Relaxed structures from a DFT study of the reaction Ge2H6(g) + H* → GeH3* + GeH4(g) (exchange with a surface group; the molecule's Ge atom gives one of its own H atoms to the leaving group, and takes the surface's) at a surface Si atom at a step's edge on H-covered Si(001)-2×1 with unrebonded SB steps

They can include metastable forms and reference structures, such as a clean host or a free molecule. Learned potentials proposed many of the starting structures, and made any amorphous part.

A slab (GeH102Si204), relaxed in r2SCAN+rVV10 with the first 128 atoms held:
307
Lattice="15.3748 0 0 0 30.7495 0 0 0 27.5" pbc="T T F"
H 1.922 0.789 6
H 5.766 0.789 6
H 9.609 0.789 6
H 13.453 0.789 6
H 1.922 3.055 6
H 5.766 3.055 6
H 9.609 3.055 6
H 13.453 3.055 6
H 1.922 4.633 6
H 5.766 4.633 6
H 9.609 4.633 6
H 13.453 4.633 6
H 1.922 6.899 6
H 5.766 6.899 6
H 9.609 6.899 6
H 13.453 6.899 6
H 1.922 8.476 6
H 5.766 8.476 6
H 9.609 8.476 6
H 13.453 8.476 6
H 1.922 10.742 6
H 5.766 10.742 6
H 9.609 10.742 6
H 13.453 10.742 6
H 1.922 12.32 6
H 5.766 12.32 6
H 9.609 12.32 6
H 13.453 12.32 6
H 1.922 14.586 6
H 5.766 14.586 6
H 9.609 14.586 6
H 13.453 14.586 6
H 1.922 16.164 6
H 5.766 16.164 6
H 9.609 16.164 6
H 13.453 16.164 6
H 1.922 18.43 6
H 5.766 18.43 6
H 9.609 18.43 6
H 13.453 18.43 6
H 1.922 20.007 6
H 5.766 20.007 6
H 9.609 20.007 6
H 13.453 20.007 6
H 1.922 22.273 6
H 5.766 22.273 6
H 9.609 22.273 6
H 13.453 22.273 6
H 1.922 23.851 6
H 5.766 23.851 6
H 9.609 23.851 6
H 13.453 23.851 6
H 1.922 26.117 6
H 5.766 26.117 6
H 9.609 26.117 6
H 13.453 26.117 6
H 1.922 27.695 6
H 5.766 27.695 6
H 9.609 27.695 6
H 13.453 27.695 6
H 1.922 29.961 6
H 5.766 29.961 6
H 9.609 29.961 6
H 13.453 29.961 6
Si 1.922 1.922 6.968
Si 5.766 1.922 6.968
Si 9.609 1.922 6.968
Si 13.453 1.922 6.968
Si 1.922 5.766 6.968
Si 5.766 5.766 6.968
Si 9.609 5.766 6.968
Si 13.453 5.766 6.968
Si 1.922 9.609 6.968
Si 5.766 9.609 6.968
Si 9.609 9.609 6.968
Si 13.453 9.609 6.968
Si 1.922 13.453 6.968
Si 5.766 13.453 6.968
Si 9.609 13.453 6.968
Si 13.453 13.453 6.968
Si 1.922 17.297 6.968
Si 5.766 17.297 6.968
Si 9.609 17.297 6.968
Si 13.453 17.297 6.968
Si 1.922 21.14 6.968
Si 5.766 21.14 6.968
Si 9.609 21.14 6.968
Si 13.453 21.14 6.968
Si 1.922 24.984 6.968
Si 5.766 24.984 6.968
Si 9.609 24.984 6.968
Si 13.453 24.984 6.968
Si 1.922 28.828 6.968
Si 5.766 28.828 6.968
Si 9.609 28.828 6.968
Si 13.453 28.828 6.968
Si 0 1.922 8.327
Si 3.844 1.922 8.327
Si 7.687 1.922 8.327
Si 11.531 1.922 8.327
Si 0 5.766 8.327
Si 3.844 5.766 8.327
Si 7.687 5.766 8.327
Si 11.531 5.766 8.327
Si 0 9.609 8.327
Si 3.844 9.609 8.327
Si 7.687 9.609 8.327
Si 11.531 9.609 8.327
Si 0 13.453 8.327
Si 3.844 13.453 8.327
Si 7.687 13.453 8.327
Si 11.531 13.453 8.327
Si 0 17.297 8.327
Si 3.844 17.297 8.327
Si 7.687 17.297 8.327
Si 11.531 17.297 8.327
Si 0 21.14 8.327
Si 3.844 21.14 8.327
Si 7.687 21.14 8.327
Si 11.531 21.14 8.327
Si 0 24.984 8.327
Si 3.844 24.984 8.327
Si 7.687 24.984 8.327
Si 11.531 24.984 8.327
Si 0 28.828 8.327
Si 3.844 28.828 8.327
Si 7.687 28.828 8.327
Si 11.531 28.828 8.327
Si 0 0.002 9.624
Si 3.844 0.001 9.624
Si 7.688 0.001 9.624
Si 11.531 0.002 9.624
Si 0.003 7.686 9.625
Si 3.846 7.686 9.624
Si 7.689 7.685 9.624
Si 11.537 7.684 9.621
Si 0.002 3.843 9.745
Si 3.84 3.841 9.741
Si 7.689 3.842 9.743
Si 11.536 3.841 9.741
Si 3.866 11.513 9.722
Si 7.67 11.513 9.72
Si 11.544 11.514 9.72
Si 15.357 11.513 9.717
Si 3.858 15.374 9.684
Si 7.668 15.37 9.691
Si 11.538 15.367 9.696
Si 15.349 15.372 9.687
Si 3.876 19.22 9.68
Si 7.653 19.22 9.68
Si 11.568 19.221 9.679
Si 15.342 19.219 9.681
Si 3.864 23.066 9.686
Si 7.667 23.066 9.686
Si 11.553 23.066 9.685
Si 15.356 23.066 9.686
Si 3.861 26.924 9.714
Si 7.67 26.924 9.714
Si 11.549 26.924 9.713
Si 15.358 26.924 9.714
Si 1.922 0.021 10.932
Si 5.766 0.004 10.932
Si 9.61 0.017 10.931
Si 13.453 0.006 10.932
Si 1.925 7.667 10.933
Si 5.767 7.68 10.933
Si 9.616 7.654 10.923
Si 13.456 7.68 10.933
Si 9.612 19.223 10.945
Si 1.917 15.33 10.993
Si 9.597 15.307 11.022
Si 1.922 19.22 10.953
Si 1.922 23.111 10.994
Si 9.611 23.112 10.991
Si 9.61 26.995 11.049
Si 5.762 3.834 11.141
Si 9.616 3.83 11.142
Si 13.456 3.842 11.15
Si 1.923 11.443 11.055
Si 9.604 11.435 11.066
Si 13.451 11.518 11.144
Si 5.759 15.395 11.093
Si 13.447 15.386 11.101
Si 5.763 19.227 11.121
Si 13.455 19.223 11.123
Si 5.765 23.056 11.099
Si 13.454 23.054 11.098
Si 5.765 26.921 11.139
Si 13.454 26.92 11.139
Si 1.922 26.994 11.052
Si 1.922 3.842 11.152
Si 5.772 11.519 11.157
Si 1.916 13.385 12.333
Si 1.922 17.289 12.267
Si 9.613 17.295 12.258
Si 1.923 21.152 12.267
Si 9.611 21.155 12.264
Si 1.923 25.056 12.334
Si 9.611 25.057 12.33
Si 1.923 1.83 12.416
Si 5.766 1.823 12.409
Si 9.611 1.826 12.414
Si 13.454 1.824 12.411
Si 5.759 5.847 12.395
Si 9.624 5.836 12.398
Si 1.925 5.854 12.415
Si 13.457 5.859 12.41
Si 1.928 9.486 12.402
Si 5.776 9.493 12.423
Si 9.616 9.466 12.394
Si 13.455 9.5 12.411
Si 9.59 13.352 12.388
Si 1.923 28.949 12.399
Si 5.766 28.934 12.408
Si 9.61 28.948 12.4
Si 13.454 28.935 12.407
Si 5.761 13.502 12.497
Si 13.445 13.484 12.5
Si 5.762 17.306 12.515
Si 13.455 17.3 12.518
Si 13.454 21.147 12.52
Si 5.766 21.15 12.521
Si 5.766 24.96 12.495
Si 13.455 24.958 12.494
Si 0 1.209 13.628
Si 3.845 1.209 13.628
Si 7.687 1.211 13.627
Si 11.533 1.208 13.628
Si 7.693 6.422 13.597
Si 0.002 6.475 13.628
Si 3.849 6.469 13.628
Si 11.534 6.467 13.625
Si 7.704 8.817 13.604
Si 0.005 8.887 13.624
Si 3.848 8.882 13.63
Si 11.534 8.878 13.625
Si 0.001 29.547 13.624
Si 3.844 29.548 13.624
Si 7.688 29.548 13.624
Si 11.532 29.547 13.624
Si 7.8 17.359 13.74
Si 0.066 13.483 13.77
Si 3.766 13.486 13.767
Si 7.725 13.535 13.814
Si 11.461 13.485 13.793
Si 0.111 17.302 13.76
Si 3.732 17.302 13.761
Si 11.423 17.314 13.753
Si 0.112 21.143 13.76
Si 3.734 21.144 13.761
Si 7.8 21.169 13.757
Si 11.422 21.15 13.758
Si 0.072 24.96 13.768
Si 3.774 24.961 13.769
Si 7.76 24.975 13.765
Si 11.462 24.964 13.764
H 0.085 12.267 14.642
H 3.751 12.268 14.636
H 0.089 26.178 14.638
H 3.756 26.178 14.64
H 7.778 26.202 14.622
H 11.445 26.184 14.631
H 11.47 12.285 14.687
H 3.848 1.738 15.025
H 7.686 1.74 15.023
H 11.534 1.738 15.024
H 15.372 1.738 15.024
H 0 5.945 15.024
H 3.854 5.936 15.022
H 7.692 5.904 14.998
H 11.532 5.934 15.02
H 7.752 9.249 15.025
H 0.011 9.415 15.02
H 3.835 9.407 15.027
H 11.519 9.409 15.021
Si 0.714 15.392 14.995
Si 3.125 15.393 14.996
Si 10.814 15.413 14.991
Si 8.407 15.469 14.968
Si 0.718 19.222 14.978
Si 3.125 19.223 14.978
Si 10.814 19.233 14.977
Si 8.408 19.257 14.976
Si 0.717 23.053 14.996
Si 3.128 23.053 14.996
Si 8.406 23.074 14.995
Si 10.816 23.06 14.994
H 0.009 29.017 15.019
H 3.837 29.018 15.019
H 7.696 29.021 15.02
H 11.524 29.017 15.019
H 6.252 11.061 15.381
Ge 7.36 12.071 15.662
H 8.613 11.343 16.141
H 0.176 15.411 16.387
H 3.663 15.408 16.389
H 11.338 15.437 16.388
H 7.872 15.479 16.361
H 0.181 19.222 16.371
H 3.661 19.222 16.372
H 7.866 19.239 16.367
H 11.353 19.229 16.369
H 0.18 23.034 16.388
H 3.664 23.035 16.389
H 7.868 23.045 16.387
H 11.354 23.039 16.387
H 6.872 12.977 16.794
